Relaxed structures from a DFT study of a Si vacancy near the interface of SiO2 on the polar faces of 4H-SiC (model 4)

They can include metastable forms and reference structures, such as a clean host or a free molecule. Learned potentials proposed many of the starting structures, and made any amorphous part.

A periodic cell (C92H8O62Si117, charge +1, net moment 1 μB), relaxed in r2SCAN:
279
Lattice="11.0972 0 0 -0.4268 11.089 0 -0.2095 -0.4619 25.8273" pbc="T T T"
C 10.209 9.219 0.487
C 8.885 4.121 0.645
C 1.64 0.394 0.697
C 9.74 1.123 0.706
C 6.715 1.916 0.69
C 0.759 3.338 0.711
C -0.046 6.289 0.747
C 7.178 9.962 0.667
C 4.183 10.666 0.744
C 3.768 2.571 0.837
C 5.923 4.716 0.817
C 2.946 5.536 0.776
C 8.044 7.034 0.783
C 5.063 7.739 0.829
C 2.175 8.567 0.755
Si 6.324 0.148 1.247
Si 8.935 10.445 1.211
Si 0.351 1.614 1.329
Si 8.455 2.367 1.29
Si 2.478 3.819 1.349
Si 10.591 4.583 1.332
Si 1.677 6.793 1.29
Si 9.772 7.55 1.264
Si 0.776 9.745 1.268
Si 3.343 0.833 1.369
Si 7.635 5.308 1.369
Si 4.644 6.007 1.359
Si 6.766 8.241 1.369
Si 5.448 3.053 1.516
Si 3.828 8.975 1.51
C 6.392 0.108 3.197
C 0.366 1.619 3.227
C 8.496 2.314 3.214
C 10.597 4.612 3.235
C 1.662 6.793 3.212
C 9.812 7.74 3.202
C 0.584 9.677 3.2
C 9.064 10.32 3.166
C 3.331 0.812 3.268
C 2.492 3.816 3.254
C 7.659 5.32 3.267
C 4.657 6.018 3.264
C 6.76 8.257 3.261
C 3.76 8.99 3.35
C 5.485 3.052 3.355
C 10.182 9.249 3.463
Si 1.584 0.329 3.849
Si 9.79 1.043 3.823
Si -0.061 6.375 3.83
Si 7.272 9.953 3.83
Si 6.795 1.821 3.882
Si 3.751 2.561 3.905
Si 0.78 3.352 3.859
Si 8.918 4.057 3.867
Si 5.939 4.809 3.906
Si 2.932 5.545 3.857
Si 8.097 7.088 3.856
Si 5.062 7.747 3.906
Si 1.995 8.507 3.866
Si 4.239 10.714 3.888
C 9.765 1.052 5.738
C 2.925 5.551 5.749
C -0.08 6.334 5.738
C 7.258 9.977 5.745
C 1.621 0.332 5.751
C 6.789 1.832 5.775
C 3.77 2.569 5.781
C 0.78 3.333 5.751
C 8.913 4.044 5.76
C 5.936 4.807 5.783
C 8.091 7.048 5.758
C 5.066 7.762 5.784
C 2.022 8.525 5.761
C 4.239 10.72 5.774
Si 8.06 0.608 6.413
Si 5.076 1.351 6.415
Si 2.057 2.097 6.396
Si 10.191 2.813 6.401
Si 7.209 3.561 6.412
Si 4.21 4.31 6.389
Si 1.219 5.065 6.379
Si 9.335 5.777 6.391
Si 6.349 6.535 6.41
Si 3.344 7.269 6.396
Si 5.516 9.481 6.411
Si 2.517 10.231 6.397
Si 0.361 8.012 6.459
Si 8.48 8.746 6.455
Si 10.613 10.969 6.453
C -0.058 -0.121 8.311
C 8.056 0.611 8.309
C 5.075 1.349 8.308
C 2.069 2.102 8.28
C 10.184 2.815 8.303
C 7.208 3.564 8.309
C 4.214 4.306 8.269
C 1.217 5.051 8.263
C 9.33 5.779 8.282
C 6.341 6.528 8.293
C 3.356 7.271 8.28
C 0.362 8.013 8.319
C 8.482 8.749 8.315
C 5.509 9.49 8.308
C 2.515 10.232 8.287
Si 1.669 0.383 8.915
Si 3.788 2.585 8.903
Si 0.791 3.334 8.925
Si 8.914 4.056 8.945
Si 5.916 4.793 8.917
Si 2.933 5.532 8.889
Si -0.063 6.261 8.911
Si 8.043 7.004 8.915
Si 5.063 7.766 8.93
Si 2.093 8.509 8.919
Si 10.182 9.253 8.95
Si 4.221 10.716 8.949
Si 9.745 1.101 8.964
Si 6.778 1.846 8.952
Si 7.205 9.99 8.963
C 1.664 0.394 10.777
C 6.78 1.846 10.846
C 3.791 2.578 10.771
C 0.791 3.343 10.818
C 8.922 4.065 10.847
C 5.91 4.789 10.797
C 2.937 5.517 10.753
C -0.053 6.271 10.775
C 8.038 7.014 10.775
C 5.057 7.767 10.82
C 2.084 8.5 10.787
C 10.186 9.259 10.807
C 9.747 1.093 10.861
C 7.211 9.984 10.856
C 4.215 10.707 10.852
Si 3.37 0.884 11.448
Si 0.368 1.611 11.43
Si 2.524 3.79 11.425
Si 7.61 5.287 11.431
Si 4.625 6.029 11.407
Si 1.668 6.751 11.372
Si 9.761 7.511 11.358
Si 6.775 8.253 11.449
Si 0.815 9.759 11.388
Si 6.352 0.124 11.498
Si 8.483 2.348 11.508
Si 5.469 3.062 11.454
Si 10.626 4.582 11.513
Si 3.765 8.979 11.501
Si 8.913 10.451 11.548
C 1.701 6.699 13.21
C 9.754 7.511 13.171
C 0.853 9.806 13.225
C 0.353 1.615 13.283
C 2.636 3.672 13.323
C 7.572 5.276 13.309
C 4.605 6.032 13.275
C 6.782 8.246 13.336
C 6.35 0.125 13.392
C 3.404 1.034 13.362
C 8.466 2.36 13.425
C 5.315 3.015 13.369
C 10.653 4.608 13.514
C 3.742 8.979 13.471
C 8.922 10.42 13.566
C 3.78 2.581 13.793
Si 8.1 7.015 13.844
Si 1.672 0.427 13.891
Si 5.816 4.776 13.91
Si 2.938 5.463 13.889
Si 5.092 7.708 13.95
Si 9.783 1.115 14.025
Si 6.732 1.864 14.024
Si 0.866 3.289 13.98
Si 8.864 4.112 14.038
Si 0.008 6.48 13.959
Si 1.909 8.428 13.952
Si 10.354 9.107 13.968
Si 4.191 10.761 13.99
Si 7.135 9.941 14.084
H 3.763 2.597 14.886
C 0.389 8.014 15.174
O 1.499 0.455 15.535
O 5.645 4.892 15.536
O 2.813 5.431 15.516
O 8.424 6.972 15.454
O 6.918 1.921 15.65
O 0.893 3.029 15.622
O 5.365 7.494 15.561
O 4.242 10.687 15.63
O 10.059 1.225 15.654
O 8.592 4.341 15.658
O 6.751 9.86 15.704
Si 0.475 1.551 16.199
H 0.394 8.069 16.255
Si 8.441 5.733 16.51
Si 5.595 6.196 16.526
Si 5.437 10.216 16.632
Si 2.88 5.49 17.13
Si 6.709 1.853 17.251
O 7.029 6.007 17.314
O 9.77 5.722 17.412
O 1.426 6.099 17.528
O 4.288 6.26 17.486
O 6.246 0.357 17.593
O 5.495 2.86 17.58
O 0.58 1.474 17.783
O 4.846 9.189 17.758
O 3.169 4.102 17.909
O 8.005 2.046 18.215
Si -0.038 6.203 18.238
O -0.374 7.761 18.557
Si 4.446 3.427 18.664
O 10.49 10.386 19.127
Si 0.233 0.878 19.241
Si 4.562 9.613 19.312
O 3.917 -0.273 19.467
O 3.735 2.28 19.503
O 0.039 5.231 19.552
Si -0.027 8.952 19.596
O 5.375 4.311 19.681
O 1.577 8.992 19.723
O 10.109 1.783 19.817
Si 8.49 1.979 19.779
O 5.942 9.993 20.001
O 1.573 0.928 20.15
Si 3.193 0.96 20.208
O 2.247 6.455 20.221
O 4.022 8.351 20.179
O 7.91 3.382 20.395
Si 2.519 8.012 20.601
O 7.942 0.762 20.716
Si 1.083 5.442 20.752
Si 6.426 3.887 20.857
O 8.246 9.271 20.904
O 10.575 8.483 21.069
Si 7.06 10.343 21.067
O 1.812 4.146 21.404
O 5.795 2.595 21.593
O 8.567 6.745 21.71
O 3.642 1.07 21.774
Si 9.146 8.256 21.764
O 6.53 5.136 21.879
O 0.392 6.168 22.026
O 2.136 8.216 22.18
Si 4.567 2.156 22.523
O 6.559 10.071 22.591
Si 7.485 6.104 22.738
Si 2.448 4.376 22.898
O 3.782 3.504 22.968
Si 1.391 7.024 23.005
O 2.621 5.96 23.288
O 6.638 7.376 23.374
O 9.185 8.576 23.369
Si 6.253 8.946 23.718
O 5.204 1.539 23.893
O 8.236 5.179 23.887
O 4.647 9.035 23.95
O -0.01 10.078 24.039
O 2.981 -0.333 24.144
O 1.011 1.452 24.107
O 7.655 2.548 24.05
O 10.12 3.256 24.093
O 1.468 3.955 24.092
O 0.339 7.479 24.153
Si 10.38 8.694 24.46
Si 8.651 3.736 24.57
Si 1.479 0.016 24.661
Si 0.476 2.862 24.686
Si 6.272 2.277 24.859
Si 3.474 9.632 24.87
O 7.045 9.468 25.041
O 5.747 3.838 25.227
O 2.456 8.338 25.198
H 9.537 0.681 25.432
H 2.774 5.083 25.512
H -0.256 5.81 25.479
H 7.789 6.565 25.519
H 3.628 2.117 25.57
H 4.789 7.288 25.563

A periodic cell (C92H8O62Si117, charge -1, net moment 1 μB), relaxed in r2SCAN:
279
Lattice="11.0972 0 0 -0.4268 11.089 0 -0.2095 -0.4619 25.8273" pbc="T T T"
C 10.219 9.207 0.499
C 8.893 4.105 0.645
C 1.654 0.384 0.703
C 9.754 1.107 0.713
C 6.727 1.899 0.692
C 0.77 3.326 0.713
C 7.19 9.946 0.68
C 4.196 10.652 0.742
C 3.78 2.562 0.836
C 5.931 4.702 0.82
C 2.952 5.526 0.781
C -0.04 6.278 0.753
C 8.051 7.019 0.788
C 5.072 7.726 0.831
C 2.183 8.555 0.76
Si 8.946 10.432 1.236
Si 6.338 0.13 1.266
Si 0.363 1.602 1.349
Si 8.47 2.348 1.307
Si 10.6 4.572 1.347
Si 1.682 6.782 1.311
Si 9.777 7.535 1.288
Si 0.789 9.736 1.291
Si 3.359 0.824 1.379
Si 2.49 3.808 1.365
Si 7.641 5.291 1.379
Si 4.651 5.994 1.372
Si 6.774 8.224 1.388
Si 5.46 3.039 1.527
Si 3.836 8.961 1.522
C 6.412 0.087 3.203
C 0.383 1.611 3.233
C 8.513 2.291 3.22
C 10.603 4.599 3.234
C 1.664 6.788 3.216
C 9.813 7.727 3.213
C 0.594 9.674 3.211
C 9.078 10.303 3.175
C 3.356 0.804 3.263
C 2.503 3.806 3.259
C 7.663 5.292 3.263
C 4.662 6.004 3.269
C 6.764 8.237 3.267
C 3.768 8.98 3.349
C 5.502 3.033 3.356
C 10.194 9.235 3.469
Si 1.613 0.338 3.878
Si 9.815 1.018 3.858
Si 6.815 1.799 3.896
Si 3.766 2.553 3.917
Si 0.788 3.347 3.877
Si 8.929 4.036 3.879
Si 5.943 4.79 3.919
Si 2.931 5.543 3.872
Si -0.06 6.367 3.866
Si 8.085 7.055 3.886
Si 5.064 7.736 3.924
Si 1.999 8.502 3.902
Si 7.295 9.925 3.866
Si 4.256 10.7 3.9
C -0.097 6.364 5.735
C 1.718 0.422 5.751
C 9.825 1.003 5.755
C 6.822 1.797 5.781
C 3.801 2.583 5.785
C 0.79 3.347 5.758
C 8.923 4.011 5.762
C 5.92 4.772 5.787
C 2.917 5.555 5.752
C 7.999 6.943 5.758
C 5.048 7.748 5.791
C 1.984 8.537 5.761
C 7.308 9.914 5.762
C 4.269 10.707 5.776
Si 8.117 0.551 6.409
Si 5.096 1.341 6.41
Si 2.086 2.125 6.389
Si 10.208 2.772 6.393
Si 7.217 3.538 6.407
Si 4.205 4.312 6.386
Si 1.185 5.112 6.362
Si 9.329 5.766 6.368
Si 6.318 6.5 6.404
Si 3.291 7.298 6.38
Si 0.06 8.297 6.391
Si 8.599 8.589 6.439
Si 5.554 9.462 6.403
Si 2.524 10.233 6.375
Si -0.331 10.852 6.436
C -0.053 -0.095 8.34
C 8.063 0.601 8.313
C 5.076 1.351 8.308
C 2.072 2.119 8.282
C 10.181 2.823 8.302
C 7.203 3.561 8.308
C 4.205 4.313 8.271
C 1.201 5.072 8.255
C 9.312 5.784 8.273
C 6.32 6.521 8.295
C 3.331 7.284 8.274
C 0.312 8.06 8.294
C 8.454 8.741 8.342
C 5.499 9.489 8.307
C 2.507 10.248 8.278
Si 1.655 0.398 8.908
Si 6.784 1.837 8.939
Si 3.784 2.59 8.894
Si 0.786 3.351 8.906
Si 8.913 4.064 8.927
Si 5.907 4.793 8.908
Si 2.916 5.545 8.87
Si -0.081 6.307 8.866
Si 8.026 7.014 8.908
Si 5.043 7.767 8.911
Si 2.045 8.523 8.875
Si 10.156 9.276 8.946
Si 4.21 10.714 8.931
Si 9.759 1.105 8.953
Si 7.2 9.974 8.951
C 2.926 5.525 10.745
C 1.661 0.406 10.783
C 6.774 1.848 10.845
C 3.786 2.584 10.771
C 0.783 3.353 10.814
C 8.913 4.071 10.843
C 5.901 4.79 10.798
C -0.067 6.286 10.757
C 8.024 7.013 10.782
C 5.044 7.771 10.815
C 2.065 8.51 10.77
C 10.168 9.273 10.822
C 4.206 10.713 10.849
C 9.738 1.104 10.868
C 7.197 9.99 10.862
Si 1.652 6.763 11.349
Si 9.748 7.522 11.345
Si 3.362 0.89 11.439
Si 0.36 1.619 11.42
Si 5.463 3.065 11.444
Si 2.515 3.798 11.409
Si 7.602 5.291 11.423
Si 4.614 6.034 11.392
Si 6.763 8.258 11.438
Si 0.801 9.768 11.375
Si 6.342 0.126 11.489
Si 8.477 2.354 11.498
Si 10.618 4.596 11.488
Si 3.747 8.983 11.476
Si 8.9 10.461 11.54
C 1.691 6.706 13.198
C 9.744 7.515 13.168
C 0.844 9.813 13.222
C 0.346 1.623 13.284
C 2.628 3.678 13.317
C 7.563 5.28 13.31
C 4.596 6.037 13.269
C 6.772 8.251 13.336
C 6.34 0.13 13.394
C 3.397 1.04 13.361
C 8.456 2.366 13.427
C 5.308 3.02 13.368
C 10.644 4.615 13.509
C 3.731 8.984 13.463
C 8.911 10.426 13.575
C 3.772 2.586 13.79
Si 8.092 7.02 13.833
Si 1.665 0.432 13.88
Si 5.808 4.781 13.898
Si 2.927 5.471 13.87
Si -0.001 6.484 13.946
Si 5.08 7.714 13.935
Si 1.9 8.434 13.938
Si 9.774 1.121 14.019
Si 6.724 1.868 14.013
Si 0.857 3.298 13.967
Si 8.858 4.118 14.029
Si 10.345 9.113 13.958
Si 4.179 10.764 13.979
Si 7.127 9.946 14.076
H 3.753 2.606 14.883
C 0.382 8.017 15.168
O 1.496 0.464 15.532
O 5.638 4.896 15.531
O 2.808 5.437 15.508
O 8.411 6.98 15.453
O 6.909 1.92 15.649
O 0.888 3.042 15.619
O 5.347 7.502 15.557
O 4.226 10.683 15.627
O 10.052 1.236 15.656
O 8.592 4.346 15.659
O 6.744 9.866 15.708
Si 0.47 1.561 16.183
H 0.388 8.073 16.25
Si 8.432 5.741 16.499
Si 5.588 6.203 16.511
Si 5.424 10.216 16.62
Si 2.878 5.492 17.114
Si 6.703 1.848 17.242
O 7.019 6.014 17.309
O 9.754 5.732 17.42
O 1.422 6.095 17.527
O 4.284 6.26 17.483
O 6.218 0.36 17.592
O 5.507 2.871 17.588
O 0.576 1.481 17.775
O 4.842 9.191 17.759
O 3.169 4.106 17.905
O 8.002 2.021 18.214
Si -0.043 6.203 18.233
O -0.371 7.76 18.566
Si 4.447 3.436 18.66
O 10.496 10.387 19.125
Si 0.235 0.881 19.229
Si 4.566 9.616 19.311
O 3.919 -0.27 19.474
O 3.736 2.281 19.493
O 0.043 5.232 19.549
Si -0.024 8.953 19.6
O 5.369 4.317 19.687
O 1.58 8.995 19.726
O 10.106 1.777 19.813
Si 8.486 1.965 19.776
O 5.947 9.991 20.002
O 1.575 0.934 20.139
Si 3.195 0.967 20.207
O 2.253 6.458 20.212
O 4.024 8.355 20.179
O 7.905 3.372 20.383
Si 2.522 8.013 20.602
O 7.947 0.752 20.722
Si 1.089 5.445 20.748
Si 6.426 3.885 20.856
O 8.248 9.26 20.908
O 10.578 8.492 21.073
Si 7.061 10.332 21.076
O 1.819 4.148 21.396
O 5.793 2.592 21.587
O 8.584 6.741 21.719
O 3.641 1.079 21.771
Si 9.154 8.256 21.78
O 6.545 5.135 21.87
O 0.4 6.173 22.018
O 2.141 8.212 22.179
Si 4.572 2.156 22.532
O 6.56 10.057 22.595
Si 7.5 6.094 22.748
Si 2.445 4.371 22.9
O 3.786 3.507 22.961
Si 1.395 7.025 23.014
O 2.623 5.956 23.28
O 6.644 7.366 23.366
O 9.191 8.582 23.377
Si 6.253 8.933 23.733
O 5.214 1.535 23.889
O 8.249 5.158 23.88
O 4.645 9.021 23.941
O 7.658 2.538 24.044
O -0.001 10.072 24.044
O 2.989 -0.348 24.141
O 1.03 1.443 24.107
O 10.127 3.233 24.09
O 1.46 3.945 24.078
O 0.331 7.473 24.145
Si 10.384 8.694 24.485
Si 8.661 3.714 24.584
Si 1.491 0.006 24.677
Si 0.482 2.845 24.699
Si 6.283 2.263 24.872
Si 3.479 9.618 24.881
O 7.047 9.448 25.047
O 5.755 3.824 25.224
O 2.454 8.328 25.192
H 9.553 0.662 25.44
H 2.781 5.072 25.518
H -0.253 5.8 25.485
H 7.797 6.554 25.525
H 3.636 2.115 25.57
H 4.799 7.27 25.566

A periodic cell (C92H8O62Si117), relaxed in r2SCAN:
279
Lattice="11.0972 0 0 -0.4268 11.089 0 -0.2095 -0.4619 25.8273" pbc="T T T"
C 10.217 9.238 0.503
C 8.89 4.142 0.644
C 1.65 0.417 0.694
C 9.747 1.145 0.698
C 6.721 1.93 0.689
C 0.764 3.359 0.71
C 7.187 9.976 0.673
C 4.191 10.678 0.743
C 3.776 2.593 0.831
C 5.931 4.735 0.819
C 2.948 5.557 0.783
C -0.049 6.318 0.778
C 8.062 7.059 0.812
C 5.072 7.757 0.839
C 2.179 8.583 0.757
Si 8.943 10.469 1.222
Si 6.334 0.159 1.255
Si 0.357 1.633 1.331
Si 8.461 2.385 1.29
Si 10.594 4.604 1.343
Si 1.679 6.812 1.31
Si 9.783 7.588 1.33
Si 0.787 9.768 1.276
Si 3.355 0.853 1.367
Si 2.485 3.837 1.354
Si 7.642 5.33 1.38
Si 4.649 6.023 1.368
Si 6.774 8.258 1.391
Si 5.456 3.07 1.519
Si 3.83 8.988 1.521
C 6.405 0.111 3.203
C 0.373 1.636 3.222
C 8.494 2.336 3.204
C 10.598 4.625 3.239
C 1.661 6.809 3.225
C 0.599 9.715 3.19
C 9.079 10.357 3.162
C 3.354 0.832 3.258
C 2.497 3.829 3.254
C 7.663 5.336 3.271
C 4.659 6.028 3.27
C 9.825 7.79 3.281
C 6.765 8.269 3.276
C 5.494 3.064 3.353
C 3.756 8.999 3.359
C 10.217 9.352 3.559
Si 1.611 0.353 3.84
Si 9.786 1.07 3.817
Si 6.801 1.826 3.883
Si 3.76 2.574 3.906
Si 0.783 3.364 3.862
Si 8.917 4.068 3.871
Si 5.943 4.817 3.913
Si 2.931 5.559 3.866
Si -0.062 6.389 3.861
Si 8.1 7.102 3.89
Si 5.062 7.758 3.918
Si 1.98 8.528 3.888
Si 7.3 9.961 3.855
Si 4.248 10.72 3.892
C 1.656 0.362 5.73
C 9.762 1.083 5.72
C 0.784 3.326 5.748
C 6.792 1.811 5.773
C 3.777 2.571 5.78
C 8.903 4.03 5.76
C 5.925 4.791 5.787
C 2.918 5.548 5.754
C -0.088 6.285 5.752
C 8.053 6.998 5.776
C 5.047 7.755 5.792
C 1.945 8.521 5.777
C 7.32 9.934 5.764
C 4.248 10.703 5.775
Si -0.471 10.975 6.331
Si 8.077 0.581 6.402
Si 5.076 1.338 6.409
Si 2.062 2.095 6.383
Si 10.189 2.808 6.389
Si 7.204 3.544 6.409
Si 4.206 4.306 6.388
Si 1.209 5.054 6.379
Si 9.319 5.751 6.39
Si 6.332 6.518 6.414
Si 3.3 7.278 6.394
Si 5.548 9.465 6.407
Si 2.504 10.216 6.386
Si 0.179 8.015 6.465
Si 8.62 8.653 6.474
C -0.493 10.932 8.249
C 8.053 0.592 8.303
C 5.071 1.335 8.305
C 2.065 2.086 8.271
C 10.18 2.8 8.295
C 7.202 3.548 8.308
C 4.207 4.293 8.27
C 1.212 5.035 8.266
C 9.321 5.761 8.286
C 6.329 6.51 8.299
C 3.345 7.259 8.282
C 0.353 7.991 8.337
C 8.466 8.723 8.344
C 5.505 9.475 8.308
C 2.509 10.216 8.279
Si 1.652 0.361 8.883
Si 9.75 1.074 8.931
Si 6.776 1.827 8.942
Si 3.781 2.569 8.893
Si 0.786 3.318 8.915
Si 8.911 4.039 8.938
Si 5.909 4.778 8.914
Si 2.925 5.52 8.884
Si -0.068 6.25 8.909
Si 8.033 6.99 8.919
Si 5.054 7.752 8.922
Si 2.075 8.491 8.909
Si 10.172 9.231 8.939
Si 4.213 10.698 8.936
Si 7.204 9.965 8.956
C 1.652 0.377 10.758
C 9.746 1.074 10.844
C 6.775 1.829 10.841
C 3.784 2.563 10.766
C 0.786 3.326 10.814
C 8.916 4.047 10.845
C 5.904 4.772 10.798
C 2.931 5.503 10.752
C -0.06 6.253 10.779
C 8.03 6.993 10.784
C 5.051 7.753 10.82
C 2.078 8.486 10.786
C 10.18 9.248 10.807
C 4.208 10.692 10.847
C 7.203 9.97 10.857
Si 3.36 0.867 11.432
Si 0.362 1.593 11.416
Si 5.463 3.045 11.446
Si 2.518 3.775 11.416
Si 7.605 5.269 11.429
Si 4.619 6.014 11.402
Si 1.661 6.738 11.366
Si 9.754 7.498 11.351
Si 6.769 8.239 11.444
Si 0.808 9.744 11.378
Si 6.345 0.108 11.49
Si 8.48 2.328 11.493
Si 10.62 4.566 11.505
Si 3.757 8.964 11.492
Si 8.907 10.436 11.537
C 1.696 6.685 13.208
C 9.749 7.497 13.168
C 0.848 9.792 13.22
C 0.348 1.6 13.276
C 2.631 3.657 13.318
C 7.567 5.259 13.311
C 4.6 6.018 13.274
C 6.777 8.232 13.336
C 6.343 0.11 13.39
C 3.396 1.018 13.353
C 8.462 2.343 13.419
C 5.309 3 13.364
C 10.648 4.592 13.512
C 3.737 8.965 13.471
C 8.916 10.405 13.565
C 3.773 2.564 13.786
Si 8.096 7 13.838
Si 1.666 0.411 13.88
Si 5.811 4.76 13.904
Si 2.932 5.449 13.882
Si 5.087 7.694 13.944
Si 1.904 8.415 13.945
Si 9.778 1.099 14.017
Si 6.727 1.848 14.014
Si 0.86 3.274 13.97
Si 8.861 4.096 14.033
Si 0.003 6.465 13.953
Si 10.349 9.094 13.96
Si 4.184 10.748 13.982
Si 7.13 9.927 14.078
H 3.755 2.578 14.879
C 0.384 8.002 15.17
O 1.497 0.442 15.529
O 5.641 4.877 15.534
O 2.809 5.418 15.513
O 8.418 6.958 15.452
O 10.056 1.213 15.65
O 6.913 1.911 15.643
O 0.891 3.017 15.615
O 5.36 7.481 15.56
O 4.234 10.68 15.626
O 8.595 4.326 15.658
O 6.745 9.851 15.703
Si 0.472 1.538 16.188
H 0.389 8.059 16.252
Si 8.439 5.72 16.504
Si 5.593 6.182 16.519
Si 5.43 10.21 16.625
Si 2.879 5.481 17.124
Si 6.708 1.845 17.242
O 7.026 5.992 17.31
O 9.766 5.716 17.414
O 1.425 6.089 17.53
O 4.287 6.248 17.483
O 6.238 0.352 17.59
O 5.501 2.857 17.581
O 0.58 1.467 17.775
O 4.84 9.188 17.758
O 3.169 4.094 17.908
O 8.007 2.035 18.206
Si -0.04 6.198 18.237
O -0.373 7.757 18.559
Si 4.45 3.427 18.661
O 10.494 10.383 19.124
Si 0.236 0.874 19.234
Si 4.569 9.609 19.314
O 3.929 -0.273 19.484
O 3.741 2.277 19.5
O 0.037 5.233 19.557
Si -0.023 8.949 19.596
O 5.377 4.314 19.677
O 1.581 8.993 19.718
O 10.109 1.777 19.811
Si 8.489 1.976 19.769
O 5.957 9.974 19.996
O 1.577 0.928 20.142
Si 3.198 0.964 20.213
O 2.246 6.459 20.22
O 4.024 8.349 20.18
O 7.914 3.384 20.378
Si 2.52 8.014 20.602
O 7.934 0.765 20.708
Si 1.082 5.448 20.757
Si 6.432 3.892 20.85
O 8.264 9.287 20.915
O 10.583 8.486 21.07
Si 7.064 10.344 21.069
O 1.814 4.152 21.405
O 5.803 2.597 21.584
O 8.571 6.758 21.71
O 3.642 1.086 21.778
Si 9.156 8.266 21.777
O 6.542 5.142 21.869
O 0.395 6.176 22.03
O 2.135 8.222 22.178
Si 4.577 2.169 22.524
O 6.558 10.077 22.59
Si 7.488 6.115 22.739
Si 2.455 4.385 22.898
O 3.799 3.525 22.952
Si 1.393 7.034 23.014
O 2.626 5.97 23.282
O 6.633 7.386 23.362
O 9.194 8.582 23.378
Si 6.25 8.954 23.724
O 5.214 1.558 23.891
O 8.238 5.195 23.887
O 4.643 9.048 23.941
O 7.661 2.568 24.049
O -0.004 10.083 24.046
O 2.982 -0.324 24.143
O 1.003 1.462 24.102
O 10.128 3.284 24.09
O 1.485 3.955 24.09
O 0.34 7.486 24.157
Si 10.385 8.703 24.482
Si 8.658 3.754 24.578
Si 1.481 0.029 24.666
Si 0.479 2.875 24.691
Si 6.281 2.294 24.865
Si 3.476 9.642 24.875
O 7.045 9.463 25.043
O 5.755 3.855 25.227
O 2.464 8.343 25.194
H 9.546 0.704 25.425
H 2.774 5.109 25.519
H -0.281 5.861 25.51
H 7.84 6.604 25.547
H 3.635 2.144 25.565
H 4.8 7.306 25.574
